Relaxed structures from a DFT study of Zr(NEtMe)4 adsorbed on bare MgO(100)

They can include metastable forms and reference structures, such as a clean host or a free molecule. Learned potentials proposed many of the starting structures, and made any amorphous part.

A slab (C12H32Mg48N4O48Zr), relaxed in r2SCAN+rVV10 with the first 32 atoms held:
145
Lattice="11.8655 0 0 0 11.8655 0 0 0 28" pbc="T T F"
O 1.464 1.476 5
O 4.431 1.476 5
O 7.397 1.476 5
O 10.364 1.476 5
Mg 2.948 2.96 5.04
Mg 5.915 2.96 5.04
Mg 8.881 2.96 5.04
Mg 11.847 2.96 5.04
O 1.464 4.442 5
O 4.431 4.442 5
O 7.397 4.442 5
O 10.364 4.442 5
Mg 2.948 5.926 5.04
Mg 5.915 5.926 5.04
Mg 8.881 5.926 5.04
Mg 11.847 5.926 5.04
O 1.464 7.408 5
O 4.431 7.408 5
O 7.397 7.408 5
O 10.364 7.408 5
Mg 2.948 8.892 5.04
Mg 5.915 8.892 5.04
Mg 8.881 8.892 5.04
Mg 11.847 8.892 5.04
O 1.464 10.375 5
O 4.431 10.375 5
O 7.397 10.375 5
O 10.364 10.375 5
Mg 2.948 11.859 5.04
Mg 5.915 11.859 5.04
Mg 8.881 11.859 5.04
Mg 11.847 11.859 5.04
Mg 1.457 1.469 7.128
Mg 4.43 1.479 7.109
Mg 7.395 1.477 7.111
O 2.946 2.96 7.115
O 5.905 2.968 7.103
O 8.884 2.961 7.114
O 11.848 2.957 7.12
Mg 1.467 4.438 7.114
Mg 4.429 4.444 7.111
Mg 7.394 4.446 7.111
Mg 10.364 4.441 7.11
O 2.947 5.925 7.118
O 5.913 5.927 7.115
O 8.879 5.925 7.114
O 11.852 5.924 7.111
Mg 1.468 7.405 7.113
Mg 4.435 7.405 7.112
Mg 7.41 7.423 7.134
Mg 10.35 7.42 7.13
O 2.949 8.884 7.108
O 5.916 8.889 7.116
O 11.828 8.909 7.136
Mg 1.458 10.381 7.123
Mg 4.436 10.372 7.106
Mg 10.351 10.383 7.095
O 2.949 11.859 7.109
O 5.913 11.854 7.11
Mg 10.369 1.461 7.152
O 8.903 8.911 7.155
Mg 7.42 10.365 7.153
O 8.896 11.846 7.162
O 11.829 11.839 7.159
O 1.488 1.486 9.232
O 4.428 1.475 9.229
O 7.357 1.512 9.171
Mg 2.951 2.958 9.192
Mg 5.905 2.965 9.174
Mg 8.869 2.976 9.184
Mg 11.847 2.963 9.192
O 1.464 4.442 9.239
O 4.428 4.442 9.235
O 7.394 4.447 9.231
O 10.363 4.445 9.239
Mg 2.95 5.922 9.197
Mg 5.909 5.922 9.189
Mg 8.883 5.918 9.183
Mg 11.85 5.915 9.178
O 1.47 7.402 9.241
O 4.429 7.407 9.237
O 7.381 7.393 9.236
O 10.383 7.394 9.198
Mg 0.014 8.861 9.188
Mg 2.962 8.89 9.179
Mg 5.913 8.89 9.184
O 1.477 10.349 9.184
O 4.431 10.372 9.229
O 7.39 10.366 9.244
Mg 2.962 11.854 9.173
Mg 5.9 11.858 9.176
Mg 8.799 0.075 9.304
O 10.37 1.49 9.255
Mg 0.052 0.007 9.359
Mg 8.865 8.837 9.447
O 10.378 10.403 9.645
H 6.449 0.392 11.439
H 7.669 6.552 11.413
H 1.633 9.179 11.386
H 2.343 11.649 11.417
H 9.405 2.23 11.478
H 10.743 7.188 11.537
H 7.653 2.221 11.602
N 8.545 0.331 11.684
H 0.773 1.786 11.696
H 7.115 10.637 11.697
N 9.325 8.774 11.79
H 11.453 8.752 11.793
N 0.27 11.597 11.808
Zr 10.141 10.79 11.88
H 10.944 1.468 12.008
C 8.566 1.763 12.008
C 7.213 11.682 11.99
C 10.591 8.12 12.091
C 1.637 11.213 12.146
C 0.086 1.117 12.238
C 1.911 9.73 12.287
C 8.022 6.724 12.432
H 7.349 8.759 12.481
H 2.978 9.569 12.461
H 8.921 6.128 12.606
C 8.282 8.212 12.653
H 6.945 11.784 13.049
H 7.255 6.368 13.124
H 1.365 9.304 13.131
H 1.917 11.695 13.096
H 10.716 7.941 13.168
H 0.257 1.251 13.316
C 8.674 2.093 13.494
H 8.704 3.176 13.633
H 8.549 8.36 13.71
H 9.575 1.656 13.927
N 10.255 10.774 13.992
H 7.816 1.713 14.051
H 8.156 10.618 14.129
H 0.413 11.128 14.286
C 9.033 10.705 14.771
C 11.399 10.879 14.878
H 0.021 8.768 15.043
H 8.901 11.61 15.387
H 9.003 9.846 15.456
H 11.246 11.719 15.581
C 11.711 9.625 15.698
H 0.744 9.782 16.3
H 10.901 9.366 16.38

A slab (C12H32Mg48N4O48Zr), relaxed in r2SCAN+rVV10 with the first 32 atoms held:
145
Lattice="11.8655 0 0 0 11.8655 0 0 0 28" pbc="T T F"
O 1.464 1.476 5
O 4.431 1.476 5
O 7.397 1.476 5
O 10.364 1.476 5
Mg 2.948 2.96 5.04
Mg 5.915 2.96 5.04
Mg 8.881 2.96 5.04
Mg 11.847 2.96 5.04
O 1.464 4.442 5
O 4.431 4.442 5
O 7.397 4.442 5
O 10.364 4.442 5
Mg 2.948 5.926 5.04
Mg 5.915 5.926 5.04
Mg 8.881 5.926 5.04
Mg 11.847 5.926 5.04
O 1.464 7.408 5
O 4.431 7.408 5
O 7.397 7.408 5
O 10.364 7.408 5
Mg 2.948 8.892 5.04
Mg 5.915 8.892 5.04
Mg 8.881 8.892 5.04
Mg 11.847 8.892 5.04
O 1.464 10.375 5
O 4.431 10.375 5
O 7.397 10.375 5
O 10.364 10.375 5
Mg 2.948 11.859 5.04
Mg 5.915 11.859 5.04
Mg 8.881 11.859 5.04
Mg 11.847 11.859 5.04
Mg 1.454 1.466 7.132
Mg 4.434 1.48 7.113
Mg 7.404 1.479 7.112
Mg 10.375 1.465 7.134
O 2.955 2.96 7.11
O 5.915 2.96 7.117
O 8.879 2.959 7.113
O 11.849 2.959 7.114
Mg 1.468 4.444 7.108
Mg 4.435 4.446 7.113
Mg 7.396 4.441 7.112
Mg 10.363 4.439 7.11
O 2.953 5.929 7.116
O 5.912 5.926 7.118
O 8.871 5.917 7.102
O 11.853 5.924 7.109
Mg 1.467 7.424 7.144
Mg 4.424 7.416 7.128
Mg 7.396 7.405 7.11
Mg 10.363 7.407 7.111
O 5.914 8.888 7.111
O 8.878 8.895 7.113
Mg 1.446 10.371 7.099
Mg 4.426 10.367 7.12
Mg 7.402 10.375 7.109
O 2.93 11.839 7.139
O 5.915 11.864 7.108
O 8.882 11.859 7.119
O 2.927 8.912 7.155
O 11.86 8.906 7.159
Mg 10.381 10.384 7.156
O -0.001 11.843 7.158
Mg 2.978 0.021 9.197
O 1.496 1.49 9.206
O 4.441 1.48 9.238
O 7.396 1.476 9.235
O 10.345 1.503 9.232
Mg 2.954 2.97 9.179
Mg 5.919 2.961 9.196
Mg 8.881 2.963 9.189
Mg 11.856 2.971 9.184
O 1.471 4.444 9.228
O 4.433 4.443 9.237
O 7.397 4.441 9.236
O 10.364 4.441 9.227
Mg 2.949 5.921 9.184
Mg 5.917 5.926 9.198
Mg 8.877 5.916 9.171
Mg 11.846 5.912 9.18
O 1.478 7.401 9.241
O 4.443 7.406 9.247
O 7.394 7.406 9.233
O 10.332 7.369 9.165
Mg 5.921 8.892 9.182
Mg 8.865 8.883 9.18
O 4.444 10.383 9.182
O 7.392 10.375 9.235
Mg 5.928 11.862 9.171
Mg 8.877 11.862 9.193
Mg 11.771 8.816 9.303
Mg 2.986 8.886 9.327
O 10.343 10.379 9.257
Mg 11.822 0.059 9.428
O 1.447 10.354 9.63
H 4.58 11.089 11.321
H 11.326 2.734 11.385
H 11.413 6.463 11.448
H 9.635 9.481 11.428
H 9.574 7.71 11.507
H 1.806 1.493 11.581
N 0.189 0.192 11.724
H 3.383 6.936 11.67
H 1.157 7.112 11.722
N 11.498 8.54 11.696
H 3.001 11.782 11.693
H 10.058 0.886 11.926
C 10.059 8.604 11.922
Zr 1.078 10.081 11.928
C 0.118 7.2 12.044
H 5.031 8.771 11.975
N 3.149 9.683 11.989
C 3.729 11.013 12.007
C 0.935 1.355 12.223
C 0.147 2.668 12.235
H 0.823 3.524 12.208
H 10.272 11.043 12.238
C 10.744 0.152 12.372
C 4.1 8.754 12.572
C 3.609 7.326 12.666
H 9.784 8.656 12.983
H 4.064 11.32 13.009
H 11.384 2.763 13.122
H 4.382 6.691 13.103
H 1.297 1.162 13.249
H 2.717 7.252 13.289
H 10.801 0.348 13.45
C 11.853 6.799 13.51
H 4.395 9.102 13.578
H 0.382 5.789 13.65
H 10.813 6.794 13.84
N 1.009 10.119 14.049
H 0.547 7.484 14.147
H 10.773 9.938 14.131
H 2.999 10.63 14.408
C 11.634 10.014 14.794
C 2.106 10.366 14.972
H 2.708 8.308 15.309
H 11.603 9.131 15.448
H 11.474 10.893 15.44
H 1.87 11.242 15.602
C 2.453 9.194 15.893
H 3.312 9.448 16.518
H 1.628 8.936 16.558

A slab (C12H32Mg48N4O48Zr), relaxed in r2SCAN+rVV10 with the first 32 atoms held:
145
Lattice="11.8655 0 0 0 11.8655 0 0 0 28" pbc="T T F"
O 1.464 1.476 5
O 4.431 1.476 5
O 7.397 1.476 5
O 10.364 1.476 5
Mg 2.948 2.96 5.04
Mg 5.915 2.96 5.04
Mg 8.881 2.96 5.04
Mg 11.847 2.96 5.04
O 1.464 4.442 5
O 4.431 4.442 5
O 7.397 4.442 5
O 10.364 4.442 5
Mg 2.948 5.926 5.04
Mg 5.915 5.926 5.04
Mg 8.881 5.926 5.04
Mg 11.847 5.926 5.04
O 1.464 7.408 5
O 4.431 7.408 5
O 7.397 7.408 5
O 10.364 7.408 5
Mg 2.948 8.892 5.04
Mg 5.915 8.892 5.04
Mg 8.881 8.892 5.04
Mg 11.847 8.892 5.04
O 1.464 10.375 5
O 4.431 10.375 5
O 7.397 10.375 5
O 10.364 10.375 5
Mg 2.948 11.859 5.04
Mg 5.915 11.859 5.04
Mg 8.881 11.859 5.04
Mg 11.847 11.859 5.04
Mg 1.458 1.468 7.125
Mg 4.428 1.477 7.114
Mg 7.395 1.479 7.115
Mg 10.374 1.469 7.13
O 2.955 2.962 7.107
O 5.915 2.959 7.118
O 8.873 2.959 7.108
O 11.845 2.963 7.107
Mg 1.468 4.441 7.109
Mg 4.433 4.441 7.111
Mg 7.394 4.444 7.113
Mg 10.361 4.443 7.106
O 2.954 5.922 7.107
O 5.915 5.925 7.117
O 8.877 5.929 7.113
O 11.843 5.927 7.113
Mg 1.46 7.414 7.126
Mg 4.431 7.406 7.112
Mg 7.402 7.412 7.124
Mg 10.367 7.425 7.145
O 2.948 8.893 7.119
O 5.914 8.888 7.112
Mg 4.426 10.375 7.112
Mg 7.4 10.37 7.121
Mg 10.385 10.372 7.079
O 8.901 11.837 7.138
O 2.947 11.854 7.12
O 5.915 11.862 7.112
O 8.905 8.916 7.154
O 11.828 8.907 7.167
Mg 1.444 10.374 7.165
O 11.828 11.839 7.16
Mg 8.853 0.016 9.198
O 1.486 1.511 9.193
O 4.435 1.476 9.237
O 7.393 1.479 9.239
O 10.34 1.494 9.197
Mg 2.948 2.964 9.181
Mg 5.911 2.96 9.197
Mg 8.879 2.971 9.178
Mg 11.848 2.969 9.178
O 1.467 4.44 9.22
O 4.433 4.441 9.234
O 7.396 4.443 9.237
O 10.358 4.441 9.225
Mg 2.953 5.917 9.177
Mg 5.911 5.924 9.196
Mg 8.878 5.921 9.182
Mg 11.839 5.908 9.178
O 1.493 7.373 9.205
O 4.436 7.407 9.236
O 7.391 7.403 9.231
O 10.343 7.401 9.236
Mg 2.959 8.884 9.191
Mg 5.91 8.891 9.186
O 4.437 10.374 9.242
O 7.393 10.376 9.186
Mg 2.953 11.864 9.193
Mg 5.909 11.856 9.187
Mg 8.843 8.887 9.288
O 1.476 10.363 9.265
Mg 0.014 0.073 9.394
Mg 0.035 8.812 9.39
O 10.35 10.398 9.701
H 0.674 6.045 11.245
H 9.492 1.571 11.401
H 7.921 0.033 11.495
H 1.933 11.176 11.495
H 2.006 1.072 11.587
N 0.057 0.272 11.666
H 0.014 2.386 11.687
H 10.195 7.368 11.744
H 7.578 7.525 11.682
H 1.968 7.7 11.677
H 6.691 10.664 11.682
N 0.038 8.566 11.785
C 1.486 0.183 11.975
H 11.127 5.237 11.959
H 1.953 9.418 12.036
Zr 10.726 10.334 11.991
C 11.852 6.042 12.094
C 7.616 11.058 12.123
C 1.428 8.482 12.223
N 8.648 10.048 12.241
C 11.467 1.529 12.259
C 11.151 7.393 12.274
H 6.266 8.544 12.271
C 9.965 1.669 12.379
C 7.186 8.03 12.568
H 9.702 2.649 12.784
H 0.609 5.791 12.954
H 1.685 0.14 13.054
H 9.554 0.92 13.061
H 7.353 11.482 13.108
C 8.206 8.999 13.158
H 0.035 1.629 13.268
H 6.907 7.275 13.307
H 10.935 7.512 13.347
H 1.514 8.26 13.295
H 9.076 8.436 13.506
H 1.09 10.231 14.025
H 7.77 9.457 14.06
N 10.888 10.518 14.095
H 8.956 11.229 14.518
C 0.306 10.396 14.767
C 9.879 10.964 15.032
H 0.113 8.312 15.333
H 0.563 11.344 15.273
H 10.218 11.856 15.585
C 0.381 9.265 15.795
H 9.619 10.206 15.785
H 1.393 9.18 16.198
H 11.57 9.434 16.633

The free adsorbate (C12H32N4Zr), relaxed in r2SCAN+rVV10:
49
C12H32N4Zr
Zr 0.094 0.153 -0.167
C -1.66 -3.577 0.11
C -0.25 -3.006 -0.033
N -0.179 -1.782 -0.808
C -0.396 -1.982 -2.229
H -2.313 -2.849 0.597
H -2.095 -3.829 -0.858
H -1.649 -4.486 0.715
H 0.405 -3.769 -0.484
H 0.148 -2.801 0.966
H -0.306 -1.03 -2.766
H 0.346 -2.672 -2.657
H -1.393 -2.381 -2.462
C 0.974 -0.951 3.8
C 0.801 0.271 2.899
N -0.212 0.115 1.872
C -1.563 0.077 2.397
H 1.236 -1.828 3.205
H 0.061 -1.176 4.352
H 1.768 -0.78 4.529
H 0.568 1.147 3.528
H 1.758 0.483 2.409
H -1.758 -0.814 3.008
H -2.29 0.068 1.579
H -1.784 0.959 3.017
C 3.135 -0.904 -1.774
C 3.231 0.468 -1.134
N 1.982 0.877 -0.534
C 2.05 2.209 0.036
H 2.393 -0.907 -2.575
H 2.836 -1.657 -1.041
H 4.096 -1.198 -2.199
H 4.03 0.468 -0.374
H 3.54 1.205 -1.893
H 1.095 2.484 0.512
H 2.258 2.98 -0.722
H 2.821 2.29 0.816
C -1.82 3.766 -0.963
C -1.152 2.62 -1.721
N -1.335 1.316 -1.114
C -2.693 0.819 -1.219
H -1.617 4.722 -1.45
H -1.446 3.813 0.062
H -2.903 3.64 -0.921
H -0.078 2.822 -1.794
H -1.531 2.606 -2.757
H -3.048 0.838 -2.261
H -3.415 1.388 -0.616
H -2.743 -0.223 -0.883
